Relaxed structures: amorphous Hf75Lu25 oxynitride with 50% N

A learned potential made each cell by melting and quenching, and DFT then relaxed it at 0 K.

A cell of the glass, with its volume free (Hf30Lu10N30O30), relaxed in r2SCAN+rVV10:
100
Lattice="11.0603 0 0 0 11.0603 0 0 0 11.0603" pbc="T T T"
N 0.771 3.51 0.13
N 3.279 5.819 0.082
N 7.625 3.344 0.447
O 9.306 5.152 0.399
Hf 6.328 1.749 0.546
Hf 6.676 9.025 0.648
Lu 3.833 10.261 0.566
O 2.21 0.609 0.689
O 9.742 1.375 0.819
O 4.838 8.075 1.024
O 10.65 8.469 1.101
Hf 4.744 4.396 1.188
Hf 10.531 6.501 1.244
O 2.207 8.991 1.496
Hf 3.036 7.188 1.701
O 4.907 2.489 1.948
O 7.2 1.039 2.197
Lu 8.109 4.76 2.152
N 1.22 6.209 2.271
Lu 1.067 3.683 2.444
N 7.527 9.267 2.509
Hf 1.418 0.003 2.566
O 6.018 5.426 2.57
N 8.96 6.785 2.712
Hf 9.572 9.029 2.743
O 4.465 10.376 2.672
Lu 9.156 1.412 2.929
N 10.529 10.788 2.921
N 9.838 3.538 3.021
N 3.401 4.513 2.987
N 1.769 1.819 3.414
Hf 6.296 10.771 3.478
O 3.634 7.307 3.63
Hf 3.839 2.446 3.963
Hf 7.361 7.639 3.963
Hf 1.91 6.146 4.225
Hf 4.886 5.339 4.324
Lu 3.716 9.323 4.447
O 1.928 10.421 4.44
O 5.147 0.97 4.635
O 0.946 4.504 4.641
O 7.78 0.667 4.667
N 8.998 8.582 4.796
N 5.387 3.588 4.936
N 6.076 9.139 4.903
Hf 10.053 3.913 5.097
N 6.473 6.398 5.485
N 1.181 7.507 5.523
Hf 1.306 1.078 5.568
Hf 6.527 2.115 5.771
N 8.237 3.251 5.839
O 3.249 5.652 5.79
N 2.937 2.22 5.903
Hf 10.246 7.397 5.869
Lu 8.228 10.226 6.152
N 0.042 2.647 6.321
O 10.28 0.05 6.374
N 9.642 5.535 6.391
N 3.75 8.854 6.606
Lu 1.875 3.893 6.666
Hf 7.455 5.022 6.73
Hf 5.63 8.009 6.651
Hf 2.471 7.166 7.143
O 7.298 0.933 7.265
O 1.644 0.147 7.511
Lu 9.34 1.971 7.538
N 6.788 9.237 7.747
N 6.193 3.666 7.834
N 9.972 7.969 7.795
Hf 11.013 9.958 7.919
O 1.308 5.602 8.026
O 4.401 6.744 8.09
Hf 3.225 10.079 8.14
O 1.508 8.615 8.201
N 4.55 0.637 8.503
Hf 10.021 5.845 8.528
N 7.881 6.155 8.539
O 9.009 10.38 8.469
Hf 4.485 2.71 8.58
O 2.493 3.296 8.849
Hf 8.153 8.274 8.921
Hf 6.45 11.03 8.886
O 9.171 3.932 8.981
O 10.386 1.748 9.42
Hf 6.96 4.37 9.766
O 7.733 1.19 9.919
N 3.436 8.934 9.871
N 0.289 10.436 9.892
Lu 1.378 1.559 10.029
O 6.475 7.925 10.038
Hf 1.704 4.985 10.09
Hf 4.631 7.148 10.052
N 0.234 6.457 10.232
Hf 9.475 0.01 10.417
N 5.113 3.113 10.415
Lu 1.159 8.568 10.503
O 8.496 9.272 10.744
Hf 9.711 3.177 10.882
O 5.884 5.608 10.873
N 5.915 10.733 11.011

A cell of the glass, with its volume free (Hf30Lu10N30O30), relaxed in r2SCAN+rVV10:
100
Lattice="10.9151 0 0 0 10.9151 0 0 0 10.9151" pbc="T T T"
O 8.849 9.545 0.037
Hf 1.671 0.151 0.117
N 5.43 1.68 0.115
Hf 10.647 8.408 0.088
O 1.51 7.46 0.179
O 7.28 6.784 0.344
O 8.17 1.522 0.505
N 2.481 4.309 0.518
O 6.243 9.557 0.537
N 5.296 4.359 0.649
O 4.345 7.017 0.551
Hf 3.831 2.752 0.993
Hf 6.962 3.295 1
O 10.341 3.764 1.178
Hf 9.264 5.457 1.242
Hf 9.65 0.261 1.367
Hf 4.365 8.943 1.388
Hf 2.492 6.173 1.502
Hf 7.763 8.41 1.525
Hf 6.369 0.474 1.552
N 0.425 9.881 1.559
O 2.176 1.398 1.695
Hf 5.855 5.986 1.87
N 9.642 7.553 1.865
N 7.632 4.789 2.396
O 8.037 10.192 2.596
Lu 0.812 2.954 2.704
N 0.9 5.948 2.75
N 2.805 8.341 2.723
N 4.798 10.695 2.67
N 6.088 7.912 2.765
N 6.791 1.989 2.942
O 4.157 2.691 2.948
O 9.85 1.601 2.952
N 4.083 5.795 2.95
Hf 0.404 7.948 3.099
Lu 2.407 10.642 3.243
Hf 8.334 2.955 4.041
Hf 5.174 1.285 4.233
O 1.255 1.39 4.213
Hf 3.977 4.22 4.264
Hf 3.876 7.383 4.289
Lu 6.68 9.209 4.447
O 0.797 9.561 4.362
N 2.085 3.801 4.557
N 9.897 4.29 4.653
Hf 0.762 5.393 4.849
Lu 10.437 0.484 4.94
O 10.32 7.159 4.923
N 3.44 0.286 5.093
N 2.173 7.036 5.357
O 7.272 4.237 5.458
Hf 8.59 5.847 5.454
O 6.289 0.176 5.612
N 8.736 1.744 5.643
N 4.574 2.76 5.61
O 4.908 8.639 5.647
N 7.548 7.657 5.718
Hf 2.448 1.968 5.838
N 4.759 5.718 5.81
Hf 1.132 8.642 6.221
O 10.422 9.904 6.507
O 0.565 1.581 6.784
Hf 4.105 10.314 6.812
Lu 10.11 3.286 6.854
Hf 5.685 4.026 6.858
N 0.928 4.801 6.9
Hf 7.523 1.013 7.13
Lu 2.913 5.78 7.096
Hf 5.796 7.151 7.091
Lu 9.018 8.384 7.186
N 9.088 5.676 7.473
N 2.452 9.39 7.495
O 3.315 1.158 7.582
O 0.208 7.718 7.795
O 6.338 2.436 8
N 8.428 10.385 8.05
N 6.232 5.44 8.287
O 5.533 10.847 8.301
Lu 10.5 0.235 8.37
O 9.103 2.069 8.405
N 3.881 3.833 8.434
Hf 0.048 5.851 8.446
N 4.242 7.458 8.387
O 7.347 7.838 8.555
Hf 4.652 1.77 8.993
O 2.099 5.92 9.14
O 0.052 3.844 9.231
Hf 7.893 5.91 9.297
Hf 2.605 8.375 9.361
Lu 6.96 9.687 9.437
Hf 2.076 3.738 9.529
O 0.709 9.652 9.655
Lu 4.592 5.583 9.78
O 2.79 1.886 10.123
O 9.85 6.564 10.18
Hf 9.585 2.743 10.293
N 8.219 4.307 10.582
N 10.751 1.081 10.653
N 3.298 9.745 10.718

A cell of the glass, with its volume free (Hf30Lu10N30O30), relaxed in r2SCAN+rVV10:
100
Lattice="10.9621 0 0 0 10.9621 0 0 0 10.9621" pbc="T T T"
N 0.341 5.472 0.031
N 5.516 8.644 0.025
O 2.709 7.902 0.055
Hf 6.346 4.371 0.499
N 2.073 2.502 0.652
Hf 9.669 9.327 0.699
Hf 9.551 4.661 0.906
O 3.019 5.255 0.941
O 0.366 10.705 0.884
O 5.29 0.53 0.971
N 8.554 0.131 1.074
O 7.723 2.891 1.138
Lu 4.528 6.998 1.266
O 8.026 8.313 1.332
Hf 6.572 9.926 1.288
Hf 0.342 1.649 1.437
Lu 2.115 9.567 1.352
Hf 1.393 6.495 1.58
N 0.079 8.099 1.927
O 4.629 2.867 2.038
Hf 2.804 3.714 2.236
N 5.968 5.451 2.203
N 9.079 5.774 2.538
O 9.98 2.542 2.728
O 5.744 8.347 2.664
N 3.443 10.548 2.844
Hf 8.156 1.452 2.861
Hf 7.348 6.929 2.892
N 2.923 7.432 2.875
Hf 5.026 1.051 2.997
N 1.119 5.118 3.072
N 6.679 10.874 3.144
O 1.65 2.223 3.276
Hf 10.289 6.97 3.691
Hf 5.735 4.431 3.934
Hf 4.133 8.77 3.938
N 6.903 2.649 4.002
O 3.733 4.416 4.026
O 0.416 10.731 4.287
Hf 2.238 0.526 4.439
N 8.585 7.764 4.423
Lu 0.13 3.44 4.491
Hf 2.445 5.913 4.528
O 8.809 0.627 4.607
N 6.327 6.168 4.796
O 4.267 1.186 4.941
Lu 7.58 9.745 4.908
O 9.926 5.257 5.172
O 0.868 7.102 5.325
O 2.96 9.777 5.316
O 3.727 7.185 5.522
N 5.555 9.195 5.53
Hf 7.884 2.174 5.833
Hf 8.067 6.035 5.849
Hf 10.482 0.136 6.018
N 1.632 4.445 5.979
N 9.991 2.217 6.159
N 1.807 1.222 6.388
O 7.728 4.092 6.41
Hf 4.672 10.81 6.442
N 6.622 0.713 6.743
Lu 2.259 8.276 6.721
N 8.924 9.803 6.765
Hf 0.123 5.687 6.854
Hf 5.384 7.497 6.855
Hf 2.713 3.167 7.248
O 4.666 3.754 7.177
O 0.699 9.676 7.163
N 9.246 6.686 7.446
O 3.339 9.878 7.78
N 6.509 6.107 7.891
Hf 10.001 8.534 7.966
O 0.805 7.24 8.059
Hf 1.812 0.292 8.221
Hf 10.244 2.359 8.17
Hf 7.47 10.327 8.232
O 3.926 1.354 8.306
Lu 5.956 2.247 8.279
N 3.794 7.224 8.341
N 5.98 9.006 8.276
O 10.656 0.437 8.442
O 10.619 4.381 8.366
N 8.281 2.546 8.648
Lu 8.345 4.828 8.561
O 1.415 2.287 8.736
Hf 4.734 5.097 8.788
N 2.671 4.55 8.913
Lu 2.053 6.521 9.54
Hf 4.173 8.999 9.531
O 6.835 0.59 9.706
N 8.953 9.013 9.663
Lu 7.083 7.458 9.894
N 5.323 3.373 9.998
Hf 1.191 3.72 10.205
O 2.885 10.578 10.277
O 5.422 5.983 10.51
Hf 8.337 1.695 10.628
Lu 3.963 1.609 10.682
N 8.057 5.313 10.659
N 10.307 2.646 10.841

A cell of the glass, with its volume free (Hf30Lu10N30O30), relaxed in r2SCAN+rVV10:
100
Lattice="10.9949 0 0 0 10.9949 0 0 0 10.9949" pbc="T T T"
Hf 8.017 1.211 0.045
N 1.483 3.57 0.053
Hf 10.355 3.775 0.099
Hf 1.642 7.281 0.232
Hf 10.823 10.76 0.177
O 10.073 1.719 0.432
N 6.783 10.498 0.627
N 4.316 1.151 0.849
O 9.394 5.629 0.758
Hf 4.881 5.486 0.924
O 1.082 5.93 1.603
O 8.107 8.217 1.596
N 7.791 1.624 2.121
O 2.016 8.197 2.139
Lu 4.092 9.16 2.198
N 10.448 10.546 2.179
Hf 5.734 1.096 2.334
Lu 1.622 3.719 2.268
N 10.187 3.718 2.27
N 6.352 4.467 2.303
O 3.553 4.56 2.459
N 4.74 7.036 2.458
Lu 8.175 10.125 2.497
Hf 10.31 5.839 2.645
Hf 10.289 1.702 2.709
Lu 6.972 6.799 2.756
N 5.874 10.228 3.143
Hf 8.03 3.657 3.277
Hf 0.78 9.41 3.259
O 2.568 10.392 3.324
Lu 2.685 6.457 3.405
N 1.168 1.925 3.451
O 8.598 5.568 3.586
O 10.478 7.734 3.698
Hf 5.044 4.097 3.857
N 4.848 2.046 4.02
O 0.905 5.045 3.982
Hf 2.885 1.159 4.406
O 9.216 2.077 4.363
O 8.507 10.01 4.61
O 7.418 7.656 4.739
Hf 6.344 9.454 4.939
N 6.839 4.001 5.043
O 2.186 7.703 5.136
O 0.118 9.906 5.13
O 3.968 5.333 5.205
Hf 9.448 8.315 5.499
Hf 0.665 3.781 5.608
N 4.631 8.7 5.563
N 2.438 2.657 5.831
Lu 9.65 0.589 5.861
Hf 6.429 2.042 5.98
N 2.659 0.009 6.106
N 6.179 10.972 6.296
O 9.898 4.46 6.351
Hf 3.836 7.115 6.393
Hf 7.221 5.664 6.462
Hf 1.555 9.141 6.46
O 8.903 6.703 6.603
O 0.01 2.021 6.897
Hf 3.551 3.943 6.945
N 8.1 1.63 7.093
N 1.447 5.01 7.058
N 10.991 7.986 7.116
O 9.061 9.755 7.128
O 5.767 6.802 7.178
Lu 4.387 10.237 7.157
N 5.267 2.883 7.351
Hf 1.888 1.369 7.468
Hf 10.734 5.981 7.664
Lu 9.261 3.221 7.91
N 3.071 8.508 7.967
O 0.864 10.483 8.076
Lu 7.482 10.811 8.081
O 3.791 5.614 8.173
N 7.435 4.715 8.263
N 2.635 2.99 8.598
Hf 10.179 8.97 8.776
N 3.607 0.438 9
Hf 6.176 3.269 9.139
O 6.047 9.303 9.166
N 10.132 4.68 9.277
Lu 4.79 7.308 9.276
Hf 2.185 4.93 9.378
O 0.91 6.493 9.481
N 8.852 7.588 9.454
Hf 2.325 9.867 9.497
O 6.482 1.237 9.568
Hf 8.275 5.735 9.986
N 9.052 10.494 10.022
O 8.085 3.156 10.335
Hf 5.114 10.853 10.443
Hf 2.948 2.09 10.469
O 4.772 3.775 10.482
N 0.631 9.006 10.461
O 1.535 0.631 10.614
N 3.322 6.271 10.728
Hf 7.5 8.645 10.689
N 6.419 6.66 10.8
O 3.751 9.221 10.915

A cell of the glass, with its volume free (Hf30Lu10N30O30), relaxed in r2SCAN+rVV10:
100
Lattice="10.9457 0 0 0 10.9457 0 0 0 10.9457" pbc="T T T"
O 2.224 9.591 0.124
O 2.189 1.299 0.301
N 1.696 4.221 0.33
O 5.018 8.854 0.347
Hf 7.681 6.833 0.472
O 8.543 5.06 0.614
O 3.14 6.563 0.675
N 10.041 2.887 0.813
Hf 4.208 2.31 1.001
N 9.048 8.425 1.126
Hf 5.954 10.457 1.144
N 0.389 6.546 1.177
Hf 7.896 3.09 1.319
Hf 1.051 2.623 1.353
O 5.873 3.489 1.356
O 7.463 0.992 1.567
Hf 9.363 10.48 1.58
Hf 4.501 7.507 1.791
N 4.255 0.45 1.912
Hf 2.268 10.536 1.994
N 6.451 6.854 2.124
Lu 2.107 5.404 2.265
O 3.184 3.238 2.466
N 0.308 9.627 2.473
Hf 10.504 7.78 2.553
O 1.059 1.265 2.822
N 3.455 8.9 2.832
N 6.467 9.779 3.068
O 0.657 3.993 3.177
Lu 5.687 4.72 3.273
N 7.836 3.07 3.35
O 3.944 6.157 3.363
N 9.387 0.549 3.488
Hf 7.402 0.954 3.65
Hf 4.565 10.438 3.849
Lu 10.013 2.741 3.893
O 1.117 6.824 3.854
Hf 7.238 7.765 3.943
O 5.353 1.412 4.154
O 9.201 7.775 4.161
N 2.462 10.898 4.347
O 7.191 5.798 4.368
Hf 0.271 10.821 4.367
Lu 2.365 2.311 4.457
Lu 2.927 7.818 4.769
Hf 0.497 5.388 5.165
N 5.421 4.003 5.393
O 9.709 4.347 5.357
N 0.214 1.651 5.517
O 7.196 0.181 5.579
N 1.911 4.109 5.722
N 4.439 9.547 5.75
Hf 7.632 4.405 5.762
O 10.105 10.001 5.791
Hf 5.681 1.967 6.079
N 7.102 7.958 6.092
O 7.755 2.467 6.331
O 1.676 8.944 6.282
N 3.497 1.76 6.448
O 2.763 6.422 6.449
Lu 9.265 8.26 6.393
Hf 2.867 10.654 6.421
Lu 9.211 0.776 6.624
Hf 3.823 4.463 6.677
N 10.677 6.581 6.721
Hf 6.231 9.673 6.751
Lu 0.813 2.949 7.339
N 7.654 5.193 7.628
O 5.643 0.64 7.74
Hf 1.471 7.47 7.698
O 5.302 3.093 7.81
O 4.792 5.609 8.133
Hf 9.609 5.709 8.243
Hf 6.468 6.92 8.238
N 8.339 10.358 8.153
O 2.664 3.553 8.314
O 0.043 1.171 8.404
N 5.712 8.84 8.54
Hf 3.914 1.826 8.633
N 2.893 10.86 8.573
N 10.259 3.842 8.907
N 8.517 7.326 9.18
N 2.915 7.623 9.19
N 0.281 8.953 9.151
Hf 6.943 0.479 9.306
Lu 6.367 4.076 9.332
N 0.679 6.173 9.365
Hf 4.012 9.27 9.538
Hf 9.188 9.22 9.705
Hf 1.063 10.784 9.678
Lu 3.084 5.246 9.765
Hf 9.711 2.083 9.868
N 7.687 2.294 9.94
O 4.35 3.309 10.168
O 6.239 6.142 10.168
O 5.121 0.708 10.352
Hf 1.344 7.716 10.657
N 10.221 0.124 10.802
O 7.524 10.111 10.756
Hf 10.796 4.958 10.868

A cell of the glass, with its volume free (Hf30Lu10N30O30), relaxed in r2SCAN+rVV10:
100
Lattice="10.9522 0 0 0 10.9522 0 0 0 10.9522" pbc="T T T"
Hf 1.226 0.351 0.112
Hf 5.462 5.272 0.085
O 9.145 6.543 0.152
Hf 10.345 8.296 0.196
O 2.73 1.665 0.439
Hf 9.459 2.065 0.526
Lu 4.536 8.104 0.465
O 0.764 6.66 0.603
Hf 7.431 10.28 0.741
N 4.571 3.473 0.837
Hf 6.356 2.518 1.117
N 0.686 9.612 1.22
N 5.7 0.641 1.292
Lu 10.385 5.135 1.398
O 3.538 9.871 1.402
Hf 7.646 7.236 1.507
N 8.952 8.99 1.659
O 0.165 1.394 1.799
N 8.462 0.736 1.988
N 6.396 5.586 2.11
N 6.138 8.681 2.095
O 3.436 7.055 2.217
O 9.127 3.381 2.322
Lu 2.98 2.706 2.376
O 1.217 4.186 2.385
Hf 10.187 10.459 2.602
Hf 2.108 8.91 2.779
N 9.028 6.239 2.89
Hf 5.164 10.359 2.906
O 6.604 2.894 3.176
Hf 2.287 5.731 3.311
Hf 7.747 4.772 3.52
N 0.964 7.279 3.549
O 4.182 1.309 3.593
Lu 5.225 6.852 3.565
Lu 10.887 2.863 3.733
O 3.727 4.273 3.735
Hf 8.069 1.543 3.773
N 1.146 10.377 3.885
O 6.715 0.127 4.185
N 3.728 9.505 4.159
Hf 10.032 7.414 4.292
O 9.506 9.344 4.311
O 9.881 0.92 4.435
O 1.79 2.194 4.399
Hf 2.783 0.377 4.821
O 8.893 3.386 4.837
Lu 5.19 3.167 4.923
N 3.435 6.791 4.988
O 1.048 4.855 5.063
N 6.366 5.18 5.102
O 6.189 8.134 5.196
Hf 10.832 10.244 5.617
N 9.1 6.28 5.811
Hf 4.22 8.436 6.018
Hf 1.78 6.655 6.144
O 3.609 2.164 6.181
N 0.216 8.207 6.209
Hf 1.982 3.431 6.331
Hf 7.067 6.666 6.285
Lu 6.373 10.938 6.262
O 6.468 2.043 6.481
O 1.726 0.002 6.56
Hf 9.518 4.361 6.553
O 4.348 10.501 6.606
O 0.046 2.977 6.765
N 2.482 5.115 7.44
N 2.854 7.875 7.452
O 10.235 10.513 7.518
O 5.543 7.5 7.575
Hf 9.963 7.242 7.721
O 7.437 10.127 7.823
Hf 3.29 0.838 7.907
O 8.232 3.896 7.978
Lu 1.39 9.332 8.124
Hf 4.106 6.107 8.246
N 8.03 6.851 8.248
O 2.163 2.467 8.311
N 10.569 5.383 8.269
Lu 6.491 2.707 8.628
Hf 8.948 0.046 9.004
Lu 0.2 3.188 9.031
N 5.005 4.384 9.008
Hf 6.932 8.454 9.096
N 4.66 1.57 9.224
N 0.253 7.94 9.264
N 2.535 10.627 9.507
Hf 8.483 5.214 9.66
Hf 1.448 6.189 9.755
Hf 3.476 3.229 9.934
N 10.619 1.102 9.993
N 8.637 9.346 10.069
O 1.674 4.204 10.232
N 3.528 6.457 10.164
N 5.625 9.613 10.222
N 7.768 1.307 10.328
N 9.792 3.902 10.621
O 7.052 3.99 10.616
N 6.531 6.973 10.623
Hf 4.355 0.138 10.713
